Relaxed structures: Pm-3m FeCo(110) on Fm-3m MgO(100)

3 cells of FeCo(110) on 4 of MgO(100), with [1-10] along [001]; the film is strained by +4.6% and −1.4% in the plane and −1.8% along its normal. The learned potential PET-MAD placed the film on the substrate, for up to three pairs of terminations. DFT then relaxed up to 6 Å on each side of the interface, with the rest of the substrate held and the rest of the film rigid, and the same atoms of each slab alone.

The interface (18 Co, 18 Fe, 36 Mg and 36 O atoms), relaxed in r2SCAN+rVV10:
108
Lattice="2.9591 2.9591 0 -5.9181 5.9181 0 0 0 43.2" pbc="T T F"
O 1.477 1.479 6.936
O -1.482 4.438 6.936
O 1.477 4.438 6.936
O -1.482 7.397 6.936
Mg -0.003 2.959 6.952
Mg 2.956 2.959 6.952
Mg -2.962 5.918 6.952
Mg -0.003 5.918 6.952
Mg 1.477 1.479 9.04
Mg -1.482 4.439 9.04
Mg 1.477 4.439 9.04
Mg -1.482 7.397 9.04
O -0.003 2.958 9.059
O 2.956 2.958 9.059
O -2.962 5.918 9.059
O -0.003 5.918 9.059
Mg -0.002 2.959 11.135
Mg 2.957 2.959 11.135
Mg -2.961 5.918 11.135
Mg -0.002 5.918 11.135
O 1.478 1.479 11.152
O -1.481 4.438 11.152
O 1.478 4.438 11.152
O -1.481 7.397 11.152
O 0 0 13.235
Mg -1.48 1.48 13.235
Mg 1.48 1.48 13.235
O -2.959 2.959 13.235
O 0 2.959 13.235
Mg -4.439 4.439 13.235
Mg -1.479 4.439 13.235
O -2.959 5.918 13.235
Mg 0 0 15.327
O -1.48 1.48 15.327
O 1.48 1.48 15.327
Mg -2.959 2.959 15.327
Mg 0 2.959 15.327
O -4.439 4.439 15.327
O -1.479 4.439 15.327
Mg -2.959 5.918 15.327
O 0 0 17.419
Mg -1.48 1.48 17.419
Mg 1.48 1.48 17.419
O -2.959 2.959 17.419
O 0 2.959 17.419
Mg -4.439 4.439 17.419
Mg -1.479 4.439 17.419
O -2.959 5.918 17.419
Mg 0.001 0.001 19.518
O -1.478 1.478 19.52
O 1.48 1.48 19.519
Mg -2.959 2.959 19.524
Mg 0 2.959 19.519
O -4.44 4.44 19.52
O -1.48 4.438 19.521
Mg -2.959 5.918 19.519
O 0.003 0.003 21.629
Mg 1.483 1.483 21.605
O 0.012 2.945 21.62
Mg -1.48 4.438 21.622
Mg 1.475 4.442 21.625
O -2.973 5.931 21.62
O 0 5.918 21.618
Mg -1.476 7.393 21.625
Mg 0.007 0.007 23.732
Mg -0.015 2.965 23.712
O -1.479 4.439 23.676
O 1.5 4.411 23.716
Mg -2.953 5.903 23.712
O -1.507 7.419 23.717
O 1.491 1.491 23.824
Mg -0.002 5.916 23.799
Fe -4.393 7.442 25.98
Co -0.965 1.166 26.206
Co -4.75 4.951 26.206
Fe -0.487 3.607 26.389
Fe -2.309 5.429 26.388
Co -2.877 3.039 26.547
Fe -5.842 5.992 28.114
Co 0.592 2.515 28.206
Co -3.4 6.508 28.205
Fe -1.858 2.015 28.291
Fe -3.901 4.058 28.29
Co -1.397 4.519 28.353
Co -0.888 1.044 30.242
Co -4.872 5.028 30.242
Fe -4.359 7.475 30.224
Co -2.879 3.038 30.267
Fe -0.395 3.512 30.255
Fe -2.404 5.521 30.255
Fe -1.891 2.052 32.231
Co 0.574 2.545 32.231
Fe -3.864 4.025 32.231
Co -1.398 4.518 32.231
Fe -5.837 5.997 32.231
Co -3.371 6.49 32.231
Co -0.905 1.065 34.194
Co -2.878 3.038 34.194
Fe -0.412 3.531 34.194
Co -4.851 5.011 34.194
Fe -2.385 5.504 34.194
Fe -4.357 7.477 34.194
Fe -1.891 2.052 36.158
Co 0.574 2.545 36.158
Fe -3.864 4.025 36.158
Co -1.398 4.518 36.158
Fe -5.837 5.997 36.158
Co -3.371 6.49 36.158

The strained slab of Pm-3m FeCo(110) alone (18 Co and 18 Fe atoms), relaxed in r2SCAN+rVV10:
36
Lattice="2.9591 2.9591 0 -5.9181 5.9181 0 0 0 23.04" pbc="T T F"
Fe -0.225 3.715 6.545
Fe -2.198 5.688 6.545
Fe -4.171 7.661 6.545
Co -0.718 1.25 6.627
Co -2.691 3.223 6.627
Co -4.664 5.195 6.627
Fe -1.703 2.238 8.505
Co 0.763 2.731 8.531
Fe -3.675 4.211 8.505
Co -1.21 4.704 8.531
Fe -5.648 6.184 8.505
Co -3.182 6.677 8.531
Co -0.72 1.248 10.524
Co -2.692 3.221 10.524
Fe -0.226 3.714 10.514
Co -4.665 5.194 10.524
Fe -2.199 5.687 10.514
Fe -4.172 7.66 10.514
Fe -1.705 2.236 12.502
Co 0.761 2.729 12.502
Fe -3.677 4.209 12.502
Co -1.212 4.702 12.502
Fe -5.65 6.182 12.502
Co -3.184 6.675 12.502
Co -0.718 1.25 14.465
Co -2.691 3.223 14.465
Fe -0.225 3.716 14.465
Co -4.664 5.195 14.465
Fe -2.198 5.688 14.465
Fe -4.171 7.661 14.465
Fe -1.705 2.236 16.429
Co 0.761 2.729 16.429
Fe -3.677 4.209 16.429
Co -1.212 4.702 16.429
Fe -5.65 6.182 16.429
Co -3.184 6.675 16.429
